Relaxed structures from a DFT study of the reaction O-H* + AlMe2(OiPr) → O-AlMe(OiPr)* + CH4 (first ligand exchange) on α-cristobalite SiO2(101) with 4.9 single silanols per nm²

They can include metastable forms and reference structures, such as a clean host or a free molecule. Learned potentials proposed many of the starting structures, and made any amorphous part.

A slab (AlC5H29O65Si32), relaxed in r2SCAN+rVV10 with the first 40 atoms held:
132
Lattice="12.8567 0 0 -2.0524 12.6918 0 0 0 27.5" pbc="T T F"
H 7.08 2.814 6
H 3.353 5.987 6
H -0.375 9.16 6
H 8.755 12.333 6
H 1.73 0.184 6.474
H 10.859 3.357 6.474
H 7.132 6.53 6.474
H 3.405 9.703 6.474
O 5.86 1.102 7.332
O 2.133 4.275 7.332
O 11.262 7.448 7.332
O 7.535 10.621 7.332
Si 6.589 2.542 7.355
Si 2.862 5.715 7.355
Si -0.866 8.888 7.355
Si 8.264 12.061 7.355
Si 2.254 0.295 7.843
O 9.267 0.518 7.773
Si 11.383 3.467 7.843
O 5.539 3.691 7.773
Si 7.656 6.64 7.843
O 1.812 6.864 7.773
Si 3.929 9.813 7.843
O 10.941 10.037 7.773
O 0 2.816 7.898
O 9.129 5.989 7.898
O 5.402 9.162 7.898
O 1.675 12.335 7.898
Si 5.232 0.017 8.345
O 2.383 1.84 8.29
Si 1.505 3.19 8.345
O 11.512 5.013 8.29
Si 10.634 6.363 8.345
O 7.785 8.186 8.29
Si 6.907 9.536 8.345
O 4.058 11.358 8.29
O 7.806 2.577 8.414
O 4.078 5.75 8.414
O 0.351 8.923 8.414
O 9.481 12.096 8.414
Si 9.106 1.72 8.852
O 10.407 2.675 8.865
Si 5.377 4.893 8.861
O 6.682 5.845 8.864
Si 1.65 8.069 8.859
O 2.958 9.017 8.862
Si 10.775 11.236 8.85
O -0.776 12.189 8.864
O 5.276 0.634 9.834
O 1.52 3.822 9.828
O 10.65 6.994 9.828
O 6.958 10.176 9.819
O 10.523 10.656 10.334
O 8.918 1.148 10.354
O 5.179 4.357 10.377
O 1.453 7.547 10.377
O 0.062 2.156 11.248
O 9.201 5.315 11.241
O 5.507 8.456 11.189
Si 6.275 9.882 11.237
O 1.705 11.657 11.184
Si 4.57 0.358 11.257
Si 0.857 3.569 11.274
Si 9.978 6.737 11.266
O 3.59 1.595 11.582
O -0.147 4.787 11.619
O 8.95 7.936 11.603
O 5.221 11.069 11.55
Si 9.384 1.346 11.892
Si 5.627 4.53 11.928
Si 1.9 7.763 11.923
Si 11.029 10.842 11.86
O -0.363 10.203 12.02
O 10.854 0.748 12.155
O 7.111 3.948 12.161
O 3.38 7.163 12.156
O -1.694 12.406 12.244
O 9.462 2.902 12.302
O 5.725 0.315 12.407
Si 12.41 1.105 12.383
O 2.022 3.569 12.395
Si 8.662 4.301 12.395
O 5.71 6.089 12.368
O 11.135 6.762 12.396
Si 4.932 7.498 12.374
O 2.003 9.314 12.365
O 7.405 9.926 12.388
Si 1.14 10.691 12.378
Si 5.032 12.199 12.683
O 8.326 0.517 12.808
Si 3.332 2.685 12.754
Si -0.392 5.915 12.757
O 0.863 6.929 12.846
Si 8.727 9.06 12.751
O 9.991 10.061 12.831
O 4.592 3.7 12.854
O 1.228 11.53 13.741
O -0.203 1.77 13.848
O 8.901 5.005 13.845
O 5.167 8.317 13.782
H 4.93 10.347 13.979
O 2.983 1.905 14.135
O 4.883 11.319 14.099
H 3.21 0.962 14.171
H 0.704 1.723 14.181
H 9.803 4.953 14.192
O -0.742 5.204 14.18
H 6.052 8.232 14.168
O 8.362 8.343 14.165
H 8.717 7.461 14.327
H -0.328 4.356 14.374
H 1.796 11.268 14.571
H 5.616 1.46 14.972
H 1.135 8.866 15.059
H 2.816 8.409 15.388
H 7.279 1.446 15.542
C 6.277 1.052 15.741
O 2.632 11.028 15.734
C 1.881 8.736 15.847
Al 4.223 11.793 15.872
H 0.059 10.747 16.396
H 1.528 7.947 16.515
C 2.081 10.036 16.608
H 5.956 1.502 16.686
H 5.399 9.724 16.874
H 6.448 11.133 16.968
C 5.41 10.803 17.07
C 0.782 10.56 17.195
H 2.799 9.863 17.42
H 0.95 11.495 17.731
H 0.349 9.835 17.887
H 5.15 10.926 18.126

A slab (AlC5H29O65Si32), relaxed in r2SCAN+rVV10 with the first 40 atoms held:
132
Lattice="12.8567 0 0 -2.0524 12.6918 0 0 0 27.5" pbc="T T F"
H 7.08 2.814 6
H 3.353 5.987 6
H -0.375 9.16 6
H 8.755 12.333 6
H 1.73 0.184 6.474
H 10.859 3.357 6.474
H 7.132 6.53 6.474
H 3.405 9.703 6.474
O 5.86 1.102 7.332
O 2.133 4.275 7.332
O 11.262 7.448 7.332
O 7.535 10.621 7.332
Si 6.589 2.542 7.355
Si 2.862 5.715 7.355
Si -0.866 8.888 7.355
Si 8.264 12.061 7.355
Si 2.254 0.295 7.843
O 9.267 0.518 7.773
Si 11.383 3.467 7.843
O 5.539 3.691 7.773
Si 7.656 6.64 7.843
O 1.812 6.864 7.773
Si 3.929 9.813 7.843
O 10.941 10.037 7.773
O 0 2.816 7.898
O 9.129 5.989 7.898
O 5.402 9.162 7.898
O 1.675 12.335 7.898
Si 5.232 0.017 8.345
O 2.383 1.84 8.29
Si 1.505 3.19 8.345
O 11.512 5.013 8.29
Si 10.634 6.363 8.345
O 7.785 8.186 8.29
Si 6.907 9.536 8.345
O 4.058 11.358 8.29
O 7.806 2.577 8.414
O 4.078 5.75 8.414
O 0.351 8.923 8.414
O 9.481 12.096 8.414
Si 9.106 1.719 8.854
O 10.407 2.675 8.865
Si 5.377 4.893 8.859
O 6.682 5.846 8.864
Si 1.65 8.068 8.857
O 2.957 9.018 8.863
Si 10.775 11.236 8.851
O -0.776 12.189 8.864
O 5.266 0.635 9.836
O 1.516 3.826 9.826
O 10.649 6.994 9.829
O 6.964 10.182 9.815
O 10.529 10.657 10.337
O 8.916 1.148 10.357
O 5.18 4.356 10.374
O 1.458 7.53 10.369
O 0.061 2.161 11.249
O 9.204 5.319 11.249
O 5.497 8.473 11.178
Si 6.272 9.895 11.23
O 1.687 11.683 11.204
Si 4.566 0.377 11.266
Si 0.85 3.578 11.271
Si 9.98 6.743 11.269
O 5.225 11.088 11.536
O 3.598 1.621 11.597
O -0.159 4.792 11.612
O 8.95 7.942 11.605
Si 9.38 1.344 11.898
Si 5.633 4.542 11.922
Si 1.906 7.754 11.912
Si 11.03 10.847 11.865
O -0.362 10.208 12.036
O 10.853 0.751 12.158
O 7.112 3.95 12.159
O 3.389 7.162 12.158
O -1.694 12.411 12.245
O 9.46 2.902 12.306
O 5.73 6.104 12.345
O 2.008 9.309 12.332
O 5.726 0.33 12.41
Si 12.409 1.11 12.385
O 2.017 3.595 12.388
Si 8.663 4.302 12.398
O 11.137 6.771 12.398
Si 4.941 7.507 12.364
O 7.4 9.933 12.384
Si 1.147 10.686 12.381
Si 8.722 9.068 12.749
Si 5.024 12.2 12.685
O 8.322 0.518 12.818
Si 3.329 2.72 12.757
Si -0.391 5.919 12.755
O 0.87 6.926 12.842
O 9.988 10.067 12.832
O 4.592 3.731 12.856
O -0.201 1.779 13.848
O 5.193 8.319 13.773
O 1.288 11.476 13.77
O 8.896 5.002 13.852
H 5.011 10.336 13.939
O 2.951 1.971 14.146
O 4.857 11.294 14.082
H 0.708 1.727 14.18
H 9.796 4.948 14.202
O -0.73 5.205 14.179
H 6.08 8.221 14.153
O 8.347 8.353 14.163
H 3.322 1.09 14.295
H 8.724 7.485 14.344
H -0.335 4.345 14.355
H 1.788 11.048 14.561
H 2.704 8.544 14.878
H 5.803 1.237 15.039
H 0.327 9.303 14.99
O 2.639 10.452 15.645
C 2.338 9.058 15.778
H 0.575 7.825 15.922
C 0.831 8.885 15.863
Al 4.062 11.472 15.883
C 5.606 0.67 15.955
H 4.544 0.804 16.185
H 5.99 9.865 16.565
H 6.154 1.186 16.751
H 0.446 9.39 16.752
H 4.112 8.52 16.902
C 3.028 8.456 16.987
C 5.541 10.782 16.962
H 6.344 11.527 17.002
H 2.756 7.404 17.086
H 2.722 8.978 17.897
H 5.26 10.566 17.997

A slab (AlC5H29O65Si32), relaxed in r2SCAN+rVV10 with the first 40 atoms held:
132
Lattice="12.8567 0 0 -2.0524 12.6918 0 0 0 27.5" pbc="T T F"
H 7.08 2.814 6
H 3.353 5.987 6
H -0.375 9.16 6
H 8.755 12.333 6
H 1.73 0.184 6.474
H 10.859 3.357 6.474
H 7.132 6.53 6.474
H 3.405 9.703 6.474
O 5.86 1.102 7.332
O 2.133 4.275 7.332
O 11.262 7.448 7.332
O 7.535 10.621 7.332
Si 6.589 2.542 7.355
Si 2.862 5.715 7.355
Si -0.866 8.888 7.355
Si 8.264 12.061 7.355
Si 2.254 0.295 7.843
O 9.267 0.518 7.773
Si 11.383 3.467 7.843
O 5.539 3.691 7.773
Si 7.656 6.64 7.843
O 1.812 6.864 7.773
Si 3.929 9.813 7.843
O 10.941 10.037 7.773
O 0 2.816 7.898
O 9.129 5.989 7.898
O 5.402 9.162 7.898
O 1.675 12.335 7.898
Si 5.232 0.017 8.345
O 2.383 1.84 8.29
Si 1.505 3.19 8.345
O 11.512 5.013 8.29
Si 10.634 6.363 8.345
O 7.785 8.186 8.29
Si 6.907 9.536 8.345
O 4.058 11.358 8.29
O 7.806 2.577 8.414
O 4.078 5.75 8.414
O 0.351 8.923 8.414
O 9.481 12.096 8.414
Si 5.382 4.894 8.849
Si 10.78 11.239 8.845
Si 9.102 1.717 8.855
O 10.407 2.67 8.864
O 6.68 5.853 8.861
Si 1.652 8.066 8.853
O 2.951 9.025 8.864
O -0.773 12.191 8.866
O 5.228 0.662 9.822
O 1.528 3.789 9.846
O 10.654 7.002 9.827
O 6.931 10.189 9.817
O 8.881 1.139 10.347
O 5.215 4.317 10.342
O 10.585 10.637 10.331
O 1.467 7.516 10.363
O 9.244 5.309 11.249
O 5.431 8.544 11.203
Si 6.239 9.946 11.247
Si 4.572 0.478 11.277
O 0.031 2.19 11.312
Si 0.874 3.572 11.306
Si 9.996 6.741 11.274
O 1.725 11.744 11.299
O 3.573 1.687 11.617
O -0.109 4.823 11.606
O 8.958 7.933 11.616
O 5.229 11.158 11.579
Si 9.385 1.319 11.878
Si 5.692 4.565 11.871
Si 1.942 7.718 11.899
Si 11.033 10.857 11.866
O 10.851 0.679 12.059
O 7.155 3.94 12.137
O -0.345 10.241 12.127
O 5.82 6.141 12.205
O 3.411 7.116 12.152
O -1.668 12.415 12.232
O 9.515 2.879 12.27
O 2.052 9.298 12.277
Si 1.185 10.645 12.339
O 5.753 0.473 12.375
Si 12.38 1.088 12.394
Si 8.709 4.274 12.387
O 11.16 6.78 12.4
Si 4.964 7.496 12.356
O 7.389 9.93 12.383
O 2.013 3.577 12.453
Si 8.713 9.074 12.74
Si 4.995 12.271 12.735
O 8.343 0.537 12.846
Si 3.391 2.788 12.815
O 4.617 3.842 12.817
Si -0.367 5.93 12.758
O 9.978 10.079 12.803
O 0.886 6.955 12.852
O 5.204 8.183 13.815
O 12.58 1.662 13.886
O 8.946 4.946 13.851
O 1.381 11.332 13.867
H 2.314 11.53 14.088
O 4.559 11.536 14.124
H 9.849 4.896 14.192
O -0.705 5.21 14.178
H 6.107 8.134 14.158
O 8.361 8.395 14.176
O 3.381 2.119 14.263
H 4.931 10.67 14.322
H -0.223 4.407 14.404
H 8.834 7.596 14.428
H 0.366 1.174 14.458
H 2.684 1.502 14.604
H -0.696 9.252 14.788
H 10.875 10.374 15.209
O 1.654 0.495 15.422
C -0.967 10.065 15.469
Al 0.326 11.529 15.518
H 1.684 3.128 15.86
H 0.012 2.607 16.19
H -1.021 9.62 16.47
C 1.042 2.579 16.551
H 2.566 12.312 16.563
C 1.518 1.145 16.716
H 2.402 10.564 16.677
C 1.847 11.507 16.752
H 12.444 0.277 17.108
H 2.513 1.163 17.179
H 1.076 3.083 17.518
C 0.565 0.348 17.59
H 1.551 11.599 17.801
H -1.122 12.026 17.772
H 0.44 0.832 18.561

A slab (AlC5H29O65Si32), relaxed in r2SCAN+rVV10 with the first 40 atoms held:
132
Lattice="12.8567 0 0 -2.0524 12.6918 0 0 0 27.5" pbc="T T F"
H 7.08 2.814 6
H 3.353 5.987 6
H -0.375 9.16 6
H 8.755 12.333 6
H 1.73 0.184 6.474
H 10.859 3.357 6.474
H 7.132 6.53 6.474
H 3.405 9.703 6.474
O 5.86 1.102 7.332
O 2.133 4.275 7.332
O 11.262 7.448 7.332
O 7.535 10.621 7.332
Si 6.589 2.542 7.355
Si 2.862 5.715 7.355
Si -0.866 8.888 7.355
Si 8.264 12.061 7.355
Si 2.254 0.294 7.843
O 9.266 0.518 7.774
Si 11.383 3.467 7.843
O 5.539 3.691 7.774
Si 7.656 6.64 7.843
O 1.812 6.864 7.774
Si 3.929 9.813 7.843
O 10.942 10.037 7.774
O 0 2.816 7.898
O 9.129 5.989 7.898
O 5.402 9.162 7.898
O 1.675 12.335 7.898
Si 5.232 0.017 8.345
O 2.383 1.84 8.29
Si 1.505 3.19 8.345
O 11.512 5.013 8.29
Si 10.634 6.363 8.345
O 7.785 8.186 8.29
Si 6.907 9.536 8.345
O 4.058 11.358 8.29
O 7.806 2.577 8.414
O 4.078 5.75 8.414
O 0.351 8.923 8.414
O 9.48 12.096 8.414
Si 9.109 1.721 8.85
Si 10.775 11.236 8.85
O 10.409 2.677 8.865
Si 5.378 4.894 8.856
O 6.681 5.848 8.862
Si 1.65 8.064 8.854
O 2.952 9.022 8.863
O -0.774 12.187 8.866
O 5.227 0.634 9.835
O 1.544 3.828 9.826
O 10.666 7.004 9.823
O 6.916 10.194 9.821
O 1.467 7.476 10.347
O 10.526 10.649 10.33
O 8.942 1.146 10.354
O 5.203 4.337 10.363
O 9.259 5.298 11.229
O 5.518 8.479 11.217
Si 4.602 0.424 11.304
O 0.18 2.116 11.253
Si 0.912 3.561 11.283
Si 10.019 6.728 11.268
Si 6.291 9.897 11.272
O 1.802 11.693 11.398
O -0.141 4.738 11.628
O 8.98 7.912 11.622
O 3.61 1.638 11.66
O 5.24 11.065 11.683
Si 11.092 10.8 11.84
Si 9.477 1.342 11.871
Si 5.705 4.533 11.894
Si 1.959 7.677 11.879
O -0.3 10.142 11.926
O 10.948 0.734 12.095
O 7.178 3.912 12.106
O 3.439 7.066 12.095
O -1.608 12.357 12.243
O 9.552 2.895 12.29
O 5.828 6.095 12.297
O 2.081 9.235 12.267
O 5.842 0.492 12.357
Si 12.504 1.062 12.37
O 2.07 3.617 12.409
Si 8.722 4.278 12.376
O 11.186 6.752 12.387
Si 4.973 7.461 12.365
O 7.466 9.931 12.378
Si 1.184 10.577 12.414
Si 5.081 12.3 12.697
O 8.451 0.506 12.815
Si 3.39 2.766 12.813
Si -0.355 5.886 12.754
O 0.926 6.868 12.828
Si 8.775 9.053 12.754
O 10.064 10.026 12.826
O 4.671 3.755 12.857
O -0.135 1.709 13.847
O 8.933 4.979 13.831
O 5.158 8.205 13.81
O 1.121 11.07 13.927
H 0.771 1.666 14.186
O 3.06 2.103 14.242
H 9.824 4.91 14.2
O -0.715 5.201 14.187
H 6.045 8.146 14.192
O 8.407 8.361 14.18
O 4.728 11.654 14.208
H 4.79 10.691 14.302
H -0.252 4.391 14.423
H 8.776 7.489 14.358
H 1.657 11.728 14.439
H 6.652 2.222 14.472
H 3.638 1.42 14.666
H 8.081 1.712 15.364
C 6.989 1.751 15.401
O 4.374 0.099 15.527
Al 6.164 0.014 15.744
H -0.184 11.853 15.764
H 1.773 0.907 16.078
H 6.725 2.449 16.202
C 0.065 12.641 16.472
C 3.607 -0.001 16.76
H 4.196 10.479 17.048
H 3.702 2.113 17.159
H 5.731 11.328 17.168
C 4.645 11.472 17.168
H 1.849 11.756 17.252
H -0.474 12.451 17.402
C 3.946 1.175 17.662
H 5.006 1.193 17.929
H 4.38 11.806 18.174
H 3.374 1.12 18.59

A slab (AlC4H25O65Si32), relaxed in r2SCAN+rVV10 with the first 40 atoms held:
127
Lattice="12.8567 0 0 -2.0524 12.6918 0 0 0 27.5" pbc="T T F"
H 7.08 2.814 6
H 3.353 5.987 6
H -0.375 9.16 6
H 8.755 12.333 6
H 1.73 0.184 6.474
H 10.859 3.357 6.474
H 7.132 6.53 6.474
H 3.405 9.703 6.474
O 5.86 1.102 7.332
O 2.133 4.275 7.332
O 11.262 7.448 7.332
O 7.535 10.621 7.332
Si 6.589 2.542 7.355
Si 2.862 5.715 7.355
Si -0.866 8.888 7.355
Si 8.264 12.061 7.355
Si 2.254 0.295 7.843
O 9.267 0.518 7.773
Si 11.383 3.467 7.843
O 5.539 3.691 7.773
Si 7.656 6.64 7.843
O 1.812 6.864 7.773
Si 3.929 9.813 7.843
O 10.941 10.037 7.773
O 0 2.816 7.898
O 9.129 5.989 7.898
O 5.402 9.162 7.898
O 1.675 12.335 7.898
Si 5.232 0.017 8.345
O 2.383 1.84 8.29
Si 1.505 3.19 8.345
O 11.512 5.013 8.29
Si 10.634 6.363 8.345
O 7.785 8.186 8.29
Si 6.907 9.536 8.345
O 4.058 11.358 8.29
O 7.806 2.577 8.414
O 4.078 5.75 8.414
O 0.351 8.923 8.414
O 9.481 12.096 8.414
Si 9.106 1.719 8.855
O 10.407 2.675 8.865
Si 5.379 4.894 8.854
O 6.681 5.85 8.862
Si 1.65 8.063 8.85
O 2.952 9.02 8.863
Si 10.782 11.236 8.855
O -0.777 12.196 8.862
O 5.216 0.675 9.817
O 1.517 3.829 9.824
O 10.644 7 9.826
O 6.941 10.19 9.818
O 1.457 7.464 10.336
O 8.923 1.149 10.364
O 5.199 4.347 10.363
O 10.605 10.651 10.35
O 5.457 8.527 11.203
Si 6.258 9.931 11.245
Si 4.52 0.465 11.257
O 0.032 2.201 11.255
Si 0.835 3.611 11.265
O 9.185 5.352 11.262
Si 9.971 6.771 11.268
O 1.682 11.747 11.255
O 3.556 1.699 11.619
O -0.177 4.835 11.575
O 8.952 7.983 11.592
O 5.226 11.137 11.571
Si 9.39 1.364 11.903
Si 5.644 4.572 11.906
Si 1.919 7.722 11.867
Si 11.073 10.877 11.889
O 3.393 7.114 12.136
O 10.855 0.77 12.189
O 7.11 3.957 12.18
O 2.049 9.292 12.177
O -0.323 10.271 12.176
O -1.684 12.451 12.229
O 5.735 0.474 12.342
O 9.465 2.925 12.29
O 5.777 6.141 12.285
Si 12.415 1.141 12.394
O 1.975 3.64 12.405
Si 8.661 4.321 12.405
O 11.126 6.803 12.4
Si 4.932 7.511 12.362
O 7.396 9.963 12.391
Si 1.231 10.675 12.408
Si -0.398 5.946 12.735
Si 8.73 9.106 12.741
Si 4.985 12.298 12.654
O 8.327 0.547 12.839
Si 3.309 2.802 12.797
O 4.573 3.819 12.843
O 0.867 6.95 12.826
O 9.994 10.107 12.826
O 5.156 8.267 13.799
O 1.589 11.278 13.832
O -0.176 1.792 13.861
O 8.911 4.997 13.867
O 4.56 11.499 14.08
H 0.739 1.752 14.18
O 2.985 2.128 14.217
H 9.824 4.963 14.186
O -0.742 5.217 14.151
H 6.044 8.174 14.173
O 8.374 8.39 14.16
H 4.93 10.605 14.182
H -0.295 4.388 14.349
H 8.772 7.532 14.341
H 6.71 2.303 14.594
H 3.678 1.557 14.673
Al 2.809 11.624 15.006
O 4.801 0.638 15.338
H 5.455 3.261 15.386
C 6.259 2.542 15.559
H 3.34 9.348 16.042
C 5.713 1.293 16.229
H 7.017 3.016 16.185
H 6.554 0.611 16.433
C 3.098 10.342 16.431
H 2.2 10.224 17.044
H 3.909 10.628 17.109
H 4.155 2.259 17.349
C 5.007 1.601 17.536
H 4.639 0.684 17.999
H 5.681 2.097 18.236

A slab (AlC4H25O65Si32), relaxed in r2SCAN+rVV10 with the first 40 atoms held:
127
Lattice="12.8567 0 0 -2.0524 12.6918 0 0 0 27.5" pbc="T T F"
H 7.08 2.814 6
H 3.353 5.987 6
H -0.375 9.16 6
H 8.755 12.333 6
H 1.73 0.184 6.474
H 10.859 3.357 6.474
H 7.132 6.53 6.474
H 3.405 9.703 6.474
O 5.86 1.102 7.332
O 2.133 4.275 7.332
O 11.262 7.448 7.332
O 7.535 10.621 7.332
Si 6.589 2.542 7.355
Si 2.862 5.715 7.355
Si -0.866 8.888 7.355
Si 8.264 12.061 7.355
Si 2.254 0.295 7.843
O 9.267 0.518 7.773
Si 11.383 3.467 7.843
O 5.539 3.691 7.773
Si 7.656 6.64 7.843
O 1.812 6.864 7.773
Si 3.929 9.813 7.843
O 10.941 10.037 7.773
O 0 2.816 7.898
O 9.129 5.989 7.898
O 5.402 9.162 7.898
O 1.675 12.335 7.898
Si 5.232 0.017 8.345
O 2.383 1.84 8.29
Si 1.505 3.19 8.345
O 11.512 5.013 8.29
Si 10.634 6.363 8.345
O 7.785 8.186 8.29
Si 6.907 9.536 8.345
O 4.058 11.358 8.29
O 7.806 2.577 8.414
O 4.078 5.75 8.414
O 0.351 8.923 8.414
O 9.481 12.096 8.414
Si 9.106 1.719 8.855
O 10.407 2.675 8.866
Si 5.378 4.894 8.855
O 6.681 5.849 8.862
Si 1.65 8.063 8.851
O 2.953 9.02 8.863
Si 10.782 11.237 8.855
O -0.777 12.197 8.862
O 5.223 0.674 9.817
O 1.518 3.833 9.822
O 10.644 6.998 9.827
O 6.937 10.19 9.818
O 1.455 7.468 10.338
O 8.923 1.148 10.362
O 5.195 4.35 10.365
O 10.606 10.653 10.352
O 0.038 2.198 11.249
O 5.461 8.517 11.2
Si 6.255 9.925 11.245
O 1.687 11.741 11.248
Si 4.523 0.46 11.254
Si 0.836 3.61 11.262
O 9.186 5.347 11.263
Si 9.97 6.767 11.269
O 3.556 1.695 11.607
O -0.179 4.831 11.573
O 8.951 7.979 11.593
O 5.215 11.124 11.577
Si 9.389 1.359 11.902
Si 5.639 4.568 11.909
Si 1.915 7.722 11.871
Si 11.073 10.878 11.892
O 3.389 7.115 12.137
O 10.857 0.773 12.186
O 7.107 3.957 12.18
O 2.045 9.291 12.189
O -0.321 10.275 12.18
O -1.685 12.451 12.235
O 5.735 0.473 12.345
O 9.458 2.919 12.295
O 5.767 6.135 12.298
Si 12.416 1.143 12.392
O 1.98 3.643 12.399
Si 8.659 4.317 12.406
O 11.125 6.799 12.401
Si 4.928 7.51 12.363
O 7.396 9.96 12.389
Si 1.233 10.679 12.411
Si -0.4 5.94 12.736
Si 8.729 9.104 12.74
Si 4.982 12.29 12.657
O 8.332 0.529 12.832
Si 3.306 2.791 12.79
O 4.577 3.801 12.849
O 0.864 6.945 12.827
O 9.993 10.104 12.826
O 5.153 8.276 13.795
O 1.595 11.299 13.825
O -0.173 1.804 13.855
O 8.907 4.996 13.868
O -0.743 5.205 14.149
O 4.558 11.496 14.086
H 0.743 1.763 14.171
O 2.966 2.101 14.198
H 9.821 4.964 14.186
H 6.041 8.187 14.169
O 8.372 8.388 14.159
H 4.908 10.59 14.172
H -0.318 4.359 14.328
H 8.761 7.524 14.333
H 3.632 1.483 14.634
H 6.202 2.637 14.55
Al 2.808 11.615 15.021
H 7.351 1.455 15.207
O 4.739 0.617 15.377
C 6.577 2.182 15.468
H 3.072 9.241 15.897
H 7.044 2.964 16.07
C 5.451 1.51 16.236
C 3.057 10.233 16.36
H 4.729 2.278 16.542
H 3.978 10.334 16.94
H 2.233 10.227 17.079
H 6.721 0.058 17.207
C 5.961 0.798 17.475
H 5.15 0.288 17.997
H 6.419 1.513 18.162

A slab (AlC4H25O65Si32), relaxed in r2SCAN+rVV10 with the first 40 atoms held:
127
Lattice="12.8567 0 0 -2.0524 12.6918 0 0 0 27.5" pbc="T T F"
H 7.08 2.814 6
H 3.353 5.987 6
H -0.375 9.16 6
H 8.755 12.333 6
H 1.73 0.184 6.474
H 10.859 3.357 6.474
H 7.132 6.53 6.474
H 3.405 9.703 6.474
O 5.86 1.102 7.332
O 2.133 4.275 7.332
O 11.262 7.448 7.332
O 7.535 10.621 7.332
Si 6.589 2.542 7.355
Si 2.862 5.715 7.355
Si -0.866 8.888 7.355
Si 8.264 12.061 7.355
Si 2.254 0.295 7.843
O 9.267 0.518 7.773
Si 11.383 3.467 7.843
O 5.539 3.691 7.773
Si 7.656 6.64 7.843
O 1.812 6.864 7.773
Si 3.929 9.813 7.843
O 10.941 10.037 7.773
O 0 2.816 7.898
O 9.129 5.989 7.898
O 5.402 9.162 7.898
O 1.675 12.335 7.898
Si 5.232 0.017 8.345
O 2.383 1.84 8.29
Si 1.505 3.19 8.345
O 11.512 5.013 8.29
Si 10.634 6.363 8.345
O 7.785 8.186 8.29
Si 6.907 9.536 8.345
O 4.058 11.358 8.29
O 7.806 2.577 8.414
O 4.078 5.75 8.414
O 0.351 8.923 8.414
O 9.481 12.096 8.414
Si 9.107 1.719 8.854
O 10.406 2.676 8.865
Si 5.378 4.894 8.856
O 6.681 5.848 8.862
Si 1.65 8.064 8.851
O 2.953 9.02 8.863
Si 10.783 11.236 8.855
O -0.777 12.197 8.862
O 5.221 0.676 9.816
O 1.515 3.84 9.818
O 10.641 6.999 9.827
O 6.932 10.189 9.819
O 1.458 7.469 10.339
O 8.93 1.142 10.36
O 5.194 4.345 10.366
O 10.611 10.65 10.351
O 5.458 8.524 11.213
Si 6.251 9.932 11.249
Si 4.522 0.469 11.254
O 0.036 2.214 11.252
Si 0.833 3.625 11.259
O 9.172 5.365 11.269
Si 9.965 6.778 11.27
O 1.687 11.75 11.255
O 3.552 1.704 11.6
O -0.18 4.847 11.569
O 8.954 7.998 11.592
O 5.215 11.135 11.579
Si 9.396 1.365 11.897
Si 5.639 4.564 11.91
Si 1.918 7.728 11.871
Si 11.079 10.886 11.888
O 3.389 7.117 12.144
O 10.863 0.779 12.192
O 7.107 3.952 12.182
O 2.049 9.298 12.184
O -0.318 10.281 12.186
O -1.676 12.462 12.216
O 5.736 0.488 12.342
O 9.467 2.929 12.273
O 5.766 6.132 12.292
Si 12.424 1.151 12.392
O 1.984 3.665 12.389
Si 8.658 4.32 12.405
O 11.119 6.808 12.403
Si 4.93 7.507 12.37
O 7.394 9.973 12.391
Si 1.237 10.684 12.415
Si -0.403 5.953 12.735
Si 8.731 9.122 12.74
Si 4.984 12.307 12.654
O 8.335 0.544 12.829
Si 3.298 2.8 12.783
O 0.86 6.958 12.827
O 9.995 10.123 12.826
O 4.58 3.796 12.854
O 5.158 8.258 13.808
O 1.602 11.296 13.833
O -0.154 1.799 13.857
O 8.909 4.98 13.874
O -0.744 5.218 14.148
O 4.559 11.525 14.089
H 0.769 1.771 14.158
O 2.933 2.104 14.183
H 9.823 4.946 14.19
H 6.049 8.173 14.176
O 8.375 8.409 14.161
H 4.925 10.63 14.2
H -0.292 4.391 14.347
H 8.803 7.572 14.364
H 6.44 2.446 14.488
H 3.598 1.484 14.62
Al 2.811 11.645 15.023
O 4.718 0.651 15.352
H 7.404 1.264 15.398
C 6.673 2.073 15.487
H 3.135 9.293 15.943
H 7.138 2.883 16.052
C 5.414 1.584 16.183
H 4.735 2.436 16.312
C 3.091 10.293 16.388
H 4.01 10.428 16.964
H 2.27 10.277 17.109
H 6.421 0.164 17.463
C 5.707 0.987 17.547
H 4.795 0.607 18.008
H 6.14 1.741 18.208
